Relaxed structures from a DFT study of (benzene)(1,3-cyclohexadiene)ruthenium adsorbed on bare θ-TaN(0001), ending in Ta

They can include metastable forms and reference structures, such as a clean host or a free molecule. Learned potentials proposed many of the starting structures, and made any amorphous part.

A slab (C12H14N36RuTa48), relaxed in r2SCAN+rVV10 with the first 36 atoms held:
111
Lattice="10.1499 0 0 -5.0749 8.79 0 0 0 30" pbc="T T F"
Ta 0 0 5
Ta 5.075 0 5
Ta 2.537 1.465 5
Ta 7.612 1.465 5
Ta 0 2.93 5
Ta 5.075 2.93 5
Ta -2.537 4.395 5
Ta 2.537 4.395 5
Ta 0 5.86 5
Ta 5.075 5.86 5
Ta -2.537 7.325 5
Ta 2.537 7.325 5
N 3.383 0 6.44
N 8.458 0 6.44
N 0.846 1.465 6.44
N 5.921 1.465 6.44
N -1.692 2.93 6.44
N 3.383 2.93 6.44
N 0.846 4.395 6.44
N 5.921 4.395 6.44
N -1.692 5.86 6.44
N 3.383 5.86 6.44
N -4.229 7.325 6.44
N 0.846 7.325 6.44
Ta 0 0 7.88
Ta 5.075 0 7.88
Ta 2.537 1.465 7.88
Ta 7.612 1.465 7.88
Ta 0 2.93 7.88
Ta 5.075 2.93 7.88
Ta -2.537 4.395 7.88
Ta 2.537 4.395 7.88
Ta 0 5.86 7.88
Ta 5.075 5.86 7.88
Ta -2.537 7.325 7.88
Ta 2.537 7.325 7.88
N 0.842 1.47 9.324
N 5.919 1.465 9.316
N -1.69 2.935 9.33
N 3.379 2.936 9.321
N 0.841 4.395 9.336
N 5.926 4.395 9.326
N -1.69 5.854 9.336
N 3.381 5.857 9.326
N -4.224 7.323 9.32
N 0.843 7.319 9.329
N -1.694 8.786 9.322
N 3.382 8.787 9.317
Ta 7.612 1.464 10.75
Ta 0.002 0.002 10.753
Ta 2.535 1.472 10.756
Ta -0.004 2.932 10.784
Ta 5.075 2.934 10.755
Ta -2.534 4.392 10.791
Ta 2.526 4.399 10.779
Ta -0.002 5.857 10.796
Ta 5.08 5.859 10.761
Ta -2.531 7.318 10.771
Ta 2.535 7.321 10.761
Ta -0.002 8.787 10.754
N 5.917 1.471 12.149
N 3.372 0.011 12.163
N 0.853 1.452 12.175
N 8.448 2.916 12.21
N 3.374 2.951 12.189
N 0.833 4.382 12.237
N 5.911 4.392 12.19
N -1.696 5.841 12.236
N 3.394 5.854 12.179
N -4.212 7.326 12.18
N 0.851 7.334 12.216
N 3.389 8.783 12.152
Ta 5.029 0.095 13.613
Ta 7.568 1.382 13.6
Ta 2.536 1.463 13.613
Ta 5.025 2.951 13.602
Ta 5.078 5.845 13.626
Ta 2.624 7.318 13.644
Ta -5.043 8.746 13.602
Ta -0.024 2.854 13.739
Ta 2.547 4.397 13.682
Ta 0 5.944 13.714
Ta -2.569 7.351 13.66
Ta 7.593 4.334 13.778
C 8.266 2.607 15.339
H 0.3 1.853 15.445
C 0.206 7.544 15.434
H 7.653 1.65 15.608
H 6.77 4.324 15.595
C 1.469 6.804 15.581
H 2.364 7.537 15.633
H 0.311 8.664 15.641
C -0.495 2.588 15.905
H -1.927 7.348 15.944
C 7.739 3.859 16.045
Ru -0.475 4.715 15.98
C -0.939 6.873 16.082
C 1.503 5.765 16.608
H 2.437 5.229 16.752
C -0.344 2.929 17.267
C -0.756 6.289 17.395
H 6.515 2.808 17.477
C 7.354 3.516 17.477
C 0.522 5.732 17.641
H 0.628 2.765 17.724
H 7.011 4.415 17.994
H -1.54 6.293 18.141
C -1.556 2.912 18.178
H 8.392 1.883 18.501
H 0.72 5.211 18.571
H -1.327 3.474 19.087

A slab (C12H14N36RuTa48), relaxed in r2SCAN+rVV10 with the first 36 atoms held:
111
Lattice="10.1499 0 0 -5.0749 8.79 0 0 0 30" pbc="T T F"
Ta 0 0 5
Ta 5.075 0 5
Ta 2.537 1.465 5
Ta 7.612 1.465 5
Ta 0 2.93 5
Ta 5.075 2.93 5
Ta -2.537 4.395 5
Ta 2.537 4.395 5
Ta 0 5.86 5
Ta 5.075 5.86 5
Ta -2.537 7.325 5
Ta 2.537 7.325 5
N 3.383 0 6.44
N 8.458 0 6.44
N 0.846 1.465 6.44
N 5.921 1.465 6.44
N -1.692 2.93 6.44
N 3.383 2.93 6.44
N 0.846 4.395 6.44
N 5.921 4.395 6.44
N -1.692 5.86 6.44
N 3.383 5.86 6.44
N -4.229 7.325 6.44
N 0.846 7.325 6.44
Ta 0 0 7.88
Ta 5.075 0 7.88
Ta 2.537 1.465 7.88
Ta 7.612 1.465 7.88
Ta 0 2.93 7.88
Ta 5.075 2.93 7.88
Ta -2.537 4.395 7.88
Ta 2.537 4.395 7.88
Ta 0 5.86 7.88
Ta 5.075 5.86 7.88
Ta -2.537 7.325 7.88
Ta 2.537 7.325 7.88
N 0.848 1.462 9.317
N 5.915 1.459 9.325
N -1.693 2.93 9.314
N 3.381 2.933 9.32
N 0.846 4.4 9.324
N 5.919 4.396 9.319
N -1.688 5.862 9.326
N 3.378 5.864 9.329
N -4.226 7.324 9.321
N 0.846 7.324 9.338
N -1.687 8.786 9.328
N 3.38 8.781 9.325
Ta 0.002 2.928 10.747
Ta 2.545 1.467 10.759
Ta 7.61 1.461 10.751
Ta 5.073 2.93 10.758
Ta 2.53 4.403 10.772
Ta 7.61 4.396 10.752
Ta 0.001 5.86 10.79
Ta 5.073 5.867 10.763
Ta -2.528 7.321 10.775
Ta 2.529 7.323 10.796
Ta 0.002 8.783 10.791
Ta 5.074 8.785 10.758
N -1.691 2.93 12.14
N 3.387 0.001 12.213
N 0.862 1.448 12.155
N 5.918 1.477 12.179
N 3.379 2.949 12.179
N 0.837 4.372 12.19
N 5.905 4.404 12.164
N -1.704 5.841 12.193
N 3.379 5.866 12.217
N -4.212 7.329 12.181
N 3.388 8.787 12.188
N 0.845 7.33 12.254
Ta 0.063 0.005 13.617
Ta 2.533 1.473 13.623
Ta 7.632 1.488 13.604
Ta -0.018 2.861 13.602
Ta 5.051 2.991 13.618
Ta 7.575 4.356 13.625
Ta 5.08 5.866 13.632
Ta 2.581 4.386 13.654
Ta -0.056 5.756 13.702
Ta -2.564 7.351 13.662
Ta 5.063 0.05 13.757
Ta 2.558 7.345 13.778
C 6.98 0.382 15.383
H 4.774 1.077 15.494
C -0.042 4.247 15.458
C -1.34 4.967 15.535
H 7.574 1.374 15.606
H -2.203 4.214 15.626
H 3.468 7.531 15.565
H -0.163 3.129 15.656
C 5.604 0.385 15.951
Ru 0.584 7.049 15.994
H 2.059 4.472 16.084
C 2.49 7.951 16.059
C 1.05 4.898 16.204
C -1.416 6.036 16.54
H -2.356 6.579 16.624
C 5.485 0.014 17.311
H 8.785 0.207 17.507
C 0.782 5.505 17.481
C 2.882 8.275 17.494
C -0.508 6.074 17.631
H 4.517 0.147 17.787
H 3.239 7.371 17.994
C 6.709 0.059 18.206
H 1.52 5.55 18.272
H 6.891 1.092 18.53
H -0.756 6.618 18.535
H 1.427 8.279 19.115

A slab (C12H14N36RuTa48), relaxed in rev-vdW-DF2 with the first 36 atoms held:
111
Lattice="10.1844 0 0 -5.0922 8.8199 0 0 0 30.102" pbc="T T F"
Ta 0 0 5.017
Ta 5.092 0 5.017
Ta 2.546 1.47 5.017
Ta 7.638 1.47 5.017
Ta 0 2.94 5.017
Ta 5.092 2.94 5.017
Ta -2.546 4.41 5.017
Ta 2.546 4.41 5.017
Ta 0 5.88 5.017
Ta 5.092 5.88 5.017
Ta -2.546 7.35 5.017
Ta 2.546 7.35 5.017
N 3.394 0 6.462
N 8.487 0 6.462
N 0.849 1.47 6.462
N 5.941 1.47 6.462
N -1.698 2.94 6.462
N 3.395 2.94 6.462
N 0.849 4.41 6.462
N 5.941 4.41 6.462
N -1.698 5.88 6.462
N 3.394 5.88 6.462
N -4.243 7.35 6.462
N 0.849 7.35 6.462
Ta 0 0 7.907
Ta 5.092 0 7.907
Ta 2.546 1.47 7.907
Ta 7.638 1.47 7.907
Ta 0 2.94 7.907
Ta 5.092 2.94 7.907
Ta -2.546 4.41 7.907
Ta 2.546 4.41 7.907
Ta 0 5.88 7.907
Ta 5.092 5.88 7.907
Ta -2.546 7.35 7.907
Ta 2.546 7.35 7.907
N 5.939 1.47 9.348
N 3.394 8.817 9.348
N 0.845 1.474 9.356
N -1.696 2.945 9.361
N 3.391 2.946 9.353
N 0.844 4.41 9.366
N 5.947 4.41 9.358
N -1.695 5.875 9.366
N 3.393 5.877 9.357
N -4.238 7.349 9.352
N 0.846 7.344 9.36
N -1.699 8.817 9.354
Ta 0.002 0.002 10.791
Ta 2.545 1.477 10.795
Ta 7.638 1.47 10.786
Ta -0.003 2.942 10.819
Ta 5.093 2.945 10.793
Ta -2.543 4.407 10.826
Ta 2.535 4.414 10.814
Ta -0.001 5.878 10.83
Ta 5.097 5.88 10.799
Ta -2.539 7.343 10.807
Ta 2.545 7.347 10.797
Ta -0.002 8.818 10.792
N 3.385 0.009 12.205
N 0.856 1.458 12.218
N 5.938 1.478 12.192
N 3.386 2.962 12.229
N 5.933 4.407 12.232
N 3.405 5.873 12.218
N -4.224 7.351 12.22
N 3.4 8.816 12.194
N 8.479 2.93 12.251
N 0.836 4.394 12.273
N -1.703 5.861 12.271
N 0.854 7.36 12.251
Ta 7.591 1.388 13.643
Ta 5.044 2.962 13.649
Ta -5.058 8.778 13.648
Ta 5.044 0.086 13.661
Ta 2.545 1.467 13.661
Ta 2.554 4.407 13.721
Ta 5.096 5.865 13.672
Ta 2.629 7.34 13.685
Ta -2.577 7.373 13.699
Ta -0.024 2.882 13.78
Ta 7.636 4.361 13.815
Ta 0.006 5.957 13.753
C 8.287 2.621 15.384
H 0.292 1.86 15.5
C 0.17 7.561 15.499
H 6.797 4.357 15.642
C 1.452 6.831 15.614
H 7.665 1.656 15.654
H 2.341 7.591 15.673
H 0.28 8.693 15.701
C -0.507 2.597 15.956
Ru -0.477 4.73 16.047
C 7.762 3.875 16.098
H -1.958 7.341 16.065
C -0.95 6.893 16.199
C 1.517 5.781 16.636
H 2.464 5.244 16.751
C -0.361 2.934 17.327
H 6.514 2.827 17.532
C 7.37 3.53 17.533
C -0.725 6.296 17.499
C 0.564 5.731 17.7
H 0.616 2.756 17.792
H 7.034 4.439 18.055
C -1.58 2.907 18.234
H -1.494 6.282 18.273
H 8.393 1.865 18.541
H 0.794 5.199 18.625
H -1.352 3.455 19.162

A slab (C12H14N36RuTa48), relaxed in vdW-DF2 with the first 36 atoms held:
111
Lattice="10.427 0 0 -5.2135 9.03 0 0 0 30.819" pbc="T T F"
Ta 0 0 5.137
Ta 5.214 0 5.137
Ta 2.606 1.505 5.137
Ta 7.82 1.505 5.137
Ta 0 3.01 5.137
Ta 5.214 3.01 5.137
Ta -2.606 4.515 5.137
Ta 2.606 4.515 5.137
Ta 0 6.02 5.137
Ta 5.213 6.02 5.137
Ta -2.606 7.525 5.137
Ta 2.606 7.525 5.137
N 3.475 0 6.616
N 8.689 0 6.616
N 0.869 1.505 6.616
N 6.083 1.505 6.616
N -1.738 3.01 6.616
N 3.475 3.01 6.616
N 0.869 4.515 6.616
N 6.083 4.515 6.616
N -1.738 6.02 6.616
N 3.475 6.02 6.616
N -4.345 7.525 6.616
N 0.869 7.525 6.616
Ta 0 0 8.095
Ta 5.214 0 8.095
Ta 2.606 1.505 8.095
Ta 7.82 1.505 8.095
Ta 0 3.01 8.095
Ta 5.214 3.01 8.095
Ta -2.606 4.515 8.095
Ta 2.606 4.515 8.095
Ta 0 6.02 8.095
Ta 5.213 6.02 8.095
Ta -2.606 7.525 8.095
Ta 2.606 7.525 8.095
N 0.866 1.51 9.578
N 6.082 1.504 9.572
N -1.736 3.014 9.585
N 3.473 3.015 9.574
N 0.864 4.515 9.59
N 6.088 4.514 9.58
N -1.734 6.014 9.589
N 3.473 6.018 9.578
N -4.34 7.524 9.572
N 0.866 7.519 9.584
N -1.737 9.027 9.576
N 3.474 9.028 9.571
Ta 0 0.005 11.045
Ta 2.607 1.512 11.049
Ta 7.82 1.505 11.05
Ta 5.217 3.014 11.05
Ta -0.003 3.012 11.081
Ta -2.602 4.511 11.088
Ta 2.596 4.52 11.07
Ta 0 6.015 11.095
Ta 5.22 6.021 11.052
Ta -2.596 7.519 11.06
Ta 2.603 7.522 11.056
Ta 0 9.025 11.056
N 3.472 0.012 12.487
N 0.877 1.495 12.499
N 6.08 1.503 12.486
N 3.471 3.032 12.506
N 8.682 3.002 12.548
N 6.076 4.513 12.514
N 3.487 6.019 12.496
N -4.326 7.53 12.492
N 0.871 7.528 12.547
N 3.473 9.028 12.481
N 0.855 4.492 12.562
N -1.74 5.998 12.56
Ta 5.16 0.088 14.016
Ta 7.774 1.432 13.989
Ta 2.605 1.496 13.985
Ta 5.162 3.03 13.971
Ta 2.632 4.494 14.044
Ta 5.216 6.001 13.993
Ta 2.712 7.519 14.016
Ta -2.663 7.555 14.006
Ta -5.178 8.986 13.967
Ta -0.009 2.953 14.123
Ta 0.005 6.111 14.105
Ta 7.816 4.483 14.154
C 8.471 2.686 15.816
H 0.208 1.907 15.938
C 0.219 7.725 15.949
C 1.531 7.032 16.018
H 2.399 7.779 16.049
H 7.842 1.755 16.078
H 7.042 4.451 16.089
H 0.306 8.845 16.113
C -0.555 2.624 16.386
Ru -0.448 4.829 16.443
C 7.972 3.963 16.527
H -1.852 7.484 16.671
C -0.849 7.066 16.755
C 1.672 5.959 17.014
H 2.625 5.443 17.068
C -0.382 2.944 17.758
H 6.728 2.999 18.032
C 7.605 3.66 17.995
C -0.529 6.418 18.004
C 0.765 5.833 18.103
H 0.585 2.741 18.21
H 7.329 4.587 18.505
C -1.593 2.985 18.69
H -1.242 6.364 18.817
H 8.578 1.963 19.003
H 1.044 5.262 18.98
H -1.33 3.526 19.603
